Relaxed structures: Ba4Ir2O9

In Ba4Ir2O9, one O atom in 18 (5-fold site) was replaced by S, Cl or Br. All runs used one cell of 30 atoms, in which the atoms and the lattice relaxed.

Ba4Ir2O9 (P-3m1), spin-polarized, relaxed in PBEsol:
{"group": "P-3m1", "cell": {"a": 5.798, "c": 8.01}, "sites": [["Ba", "1a", 0, 0, 0], ["Ba", "1b", 0, 0, 0.5], ["Ba", "2d", "1/3", "2/3", 0.728], ["Ir", "2d", "1/3", "2/3", 0.1449], ["O", "3e", 0, 0.5, 0], ["O", "6i", 0.178, 0.356, 0.2798]]}

S substituting for O (5-fold site) in Ba4Ir2O9 (P-3m1), 1 in 18, spin-polarized, relaxed in r2SCAN:
30
Lattice="5.8901 -0.0396 0.1051 -2.9793 5.0812 -0.1051 0.2902 -0.1676 16.4631" pbc="T T T"
Ir 2.743 1.777 1.148
Ba -0.219 3.488 2.04
O 1.342 1.006 2.16
O 4.087 1.002 2.245
O 2.711 3.376 2.16
Ba 5.65 0.099 4.165
S -0.766 3.803 5.155
Ba 3.126 1.556 6.244
O 0.484 1.456 6.253
O 1.891 3.894 6.253
Ir 0.353 3.157 7.095
O -1.272 2.435 8.233
O 0.166 4.926 8.233
Ba -2.692 4.916 8.292
O 1.683 2.389 8.555
Ir 3.225 1.499 9.564
Ba 0.205 3.243 10.519
O 4.624 0.691 10.576
O 1.931 0.69 10.692
O 3.278 3.024 10.692
Ba 6.104 -0.163 12.468
O 0.129 1.724 14.1
O -1.235 4.074 14.083
O 1.482 4.068 14.1
Ba 3.101 1.571 14.205
Ir 0.12 3.292 15.161
O 1.604 2.435 16.346
O 3.079 -0.081 16.428
O 4.52 2.415 16.428
Ba 6.012 -0.11 16.492

S substituting for O (5-fold site) in Ba4Ir2O9 (P-3m1), 1 in 18, spin-polarized, relaxed in PBEsol:
30
Lattice="5.8363 -0.0428 0.1065 -2.9552 5.033 -0.1065 0.2942 -0.1699 16.3187" pbc="T T T"
Ir 2.716 1.759 1.137
Ba -0.22 3.454 2.031
O 1.314 0.992 2.157
O 2.679 3.356 2.157
O 4.05 0.989 2.254
Ba 5.594 0.097 4.112
S -0.776 3.775 5.115
O 0.486 1.44 6.188
Ba 3.084 1.546 6.168
O 1.877 3.849 6.188
Ir 0.335 3.133 7.039
O -1.257 2.412 8.132
O 0.164 4.873 8.132
Ba -2.663 4.864 8.217
O 1.652 2.373 8.486
Ir 3.206 1.476 9.457
Ba 0.208 3.207 10.44
O 4.608 0.667 10.471
O 1.922 0.665 10.591
O 3.267 2.993 10.591
Ba -2.732 4.904 12.152
O 0.133 1.694 13.97
O -1.228 4.036 13.961
O 1.48 4.028 13.97
Ba 3.084 1.546 14.1
Ir 0.125 3.255 15.044
O 1.596 2.405 16.206
O 3.062 -0.089 16.297
O 4.489 2.383 16.297
Ba 5.964 -0.116 16.357

Cl substituting for O (5-fold site) in Ba4Ir2O9 (P-3m1), 1 in 18, spin-polarized, relaxed in r2SCAN:
30
Lattice="5.8839 -0.0212 0.0916 -2.9603 5.085 -0.0916 0.2516 -0.1452 16.4271" pbc="T T T"
Ir 2.754 1.786 1.146
Ba -0.188 3.485 1.987
O 1.35 1.012 2.178
O 2.722 3.389 2.178
O 4.082 1.019 2.294
Ba 5.644 0.118 4.068
Cl -0.772 3.822 5.119
O 0.511 1.459 6.2
O 1.915 3.891 6.2
Ba 3.142 1.562 6.254
Ir 0.392 3.15 7.124
O -1.294 2.456 8.202
O 0.15 4.956 8.202
Ba -2.711 4.941 8.308
O 1.595 2.455 8.56
Ir 3.194 1.532 9.538
O 4.582 0.731 10.536
Ba 0.157 3.285 10.547
O 1.888 0.723 10.662
O 3.242 3.067 10.662
Ba 6.06 -0.123 12.442
O 0.097 1.756 14.058
O -1.263 4.105 14.063
O 1.451 4.102 14.058
Ba 3.066 1.606 14.178
Ir 0.097 3.32 15.136
O 1.583 2.462 16.309
O 3.055 -0.057 16.4
Ba 5.976 -0.074 16.435
O 4.501 2.447 16.4

Cl substituting for O (5-fold site) in Ba4Ir2O9 (P-3m1), 1 in 18, spin-polarized, relaxed in PBEsol:
30
Lattice="5.8324 -0.024 0.0882 -2.937 5.039 -0.0882 0.2421 -0.1398 16.28" pbc="T T T"
Ir 2.731 1.767 1.138
Ba -0.182 3.449 1.98
O 1.324 1 2.17
O 2.692 3.368 2.17
O 4.047 1.007 2.3
Ba 5.597 0.112 4.03
Cl -0.769 3.788 5.08
O 0.51 1.443 6.14
O 1.901 3.852 6.14
Ba 3.097 1.555 6.163
Ir 0.368 3.131 7.064
O -1.301 2.442 8.098
O 0.129 4.921 8.098
Ba -2.699 4.901 8.239
O 1.547 2.45 8.506
Ir 3.162 1.518 9.426
O 4.555 0.713 10.431
Ba 0.142 3.261 10.472
O 1.873 0.705 10.563
O 3.221 3.041 10.563
Ba 6.003 -0.123 12.323
O 0.086 1.735 13.924
O -1.271 4.077 13.945
O 1.436 4.072 13.924
Ba 3.041 1.588 14.06
Ir 0.091 3.291 15.012
O 1.568 2.438 16.161
O 3.032 -0.06 16.263
Ba 5.921 -0.075 16.289
O 4.464 2.419 16.263

Br substituting for O (5-fold site) in Ba4Ir2O9 (P-3m1), 1 in 18, spin-polarized, relaxed in r2SCAN:
30
Lattice="5.8818 -0.0219 0.1124 -2.9598 5.0829 -0.1124 0.3082 -0.1779 16.6451" pbc="T T T"
Ir 2.725 1.801 1.126
Ba -0.217 3.499 1.907
O 1.319 1.024 2.159
O 2.694 3.406 2.159
O 4.063 1.028 2.259
Ba 5.603 0.139 4.092
Br -0.69 3.773 5.087
O 0.567 1.413 6.349
O 1.982 3.864 6.349
Ba 3.195 1.53 6.464
Ir 0.454 3.112 7.26
O -1.228 2.423 8.366
Ba -2.663 4.911 8.448
O 0.209 4.913 8.366
O 1.649 2.422 8.712
Ir 3.243 1.501 9.715
O 4.623 0.705 10.727
Ba 0.202 3.257 10.691
O 1.925 0.698 10.826
O 3.28 3.044 10.826
Ba 6.101 -0.148 12.635
O 0.141 1.727 14.239
O -1.22 4.078 14.219
O 1.497 4.075 14.239
Ba 3.103 1.583 14.368
Ir 0.132 3.298 15.304
O 1.614 2.442 16.497
O 3.078 -0.067 16.582
Ba 6.008 -0.095 16.638
O 4.519 2.429 16.582

Br substituting for O (5-fold site) in Ba4Ir2O9 (P-3m1), 1 in 18, spin-polarized, relaxed in PBEsol:
30
Lattice="5.8292 -0.0254 0.1096 -2.9366 5.0356 -0.1096 0.3004 -0.1734 16.4979" pbc="T T T"
Ir 2.702 1.78 1.122
Ba -0.211 3.462 1.903
O 1.295 1.01 2.157
O 2.666 3.384 2.157
O 4.03 1.013 2.266
Ba 5.554 0.133 4.054
Br -0.689 3.738 5.049
O 0.563 1.396 6.285
O 1.965 3.825 6.285
Ba 3.145 1.524 6.37
Ir 0.428 3.093 7.199
O -1.234 2.408 8.259
O 0.19 4.875 8.259
Ba -2.65 4.87 8.377
O 1.606 2.413 8.652
Ir 3.213 1.485 9.602
O 4.597 0.686 10.622
Ba 0.189 3.231 10.611
O 1.911 0.679 10.726
O 3.26 3.016 10.726
Ba 6.045 -0.15 12.517
O 0.135 1.703 14.107
O -1.223 4.046 14.098
O 1.485 4.042 14.107
Ba 3.077 1.564 14.254
Ir 0.128 3.266 15.181
O 3.054 -0.07 16.446
O 1.598 2.418 16.354
O 4.481 2.4 16.446
Ba 5.953 -0.097 16.495
